Relaxed crystal structures

SnSbSe2Cl (C2/m), relaxed in r2SCAN+rVV10:
{"group": "C2/m", "cell": {"a": 13.848, "b": 4.071, "c": 10.246, "beta": 94.79}, "sites": [["Sn", "2a", 0, 0, 0], ["Sn", "2c", 0, 0, 0.5], ["Sb", "4i", 0.2743, 0, 0.3159], ["Se", "4i", 0.1071, 0, 0.7586], ["Se", "4i", 0.3555, 0, 0.5602], ["Cl", "4i", 0.3739, 0, 0.9023]]}

SnSbSe2Cl (Pnma), relaxed in r2SCAN+rVV10:
{"group": "Pnma", "cell": {"a": 12.625, "b": 3.926, "c": 11.864}, "sites": [["Sn", "4c", 0.3382, 0.25, 0.0464], ["Sb", "4c", 0.5467, 0.25, 0.6696], ["Se", "4c", 0.3726, 0.25, 0.4533], ["Se", "4c", 0.7167, 0.25, 0.7975], ["Cl", "4c", 0.5294, 0.25, 0.127]]}
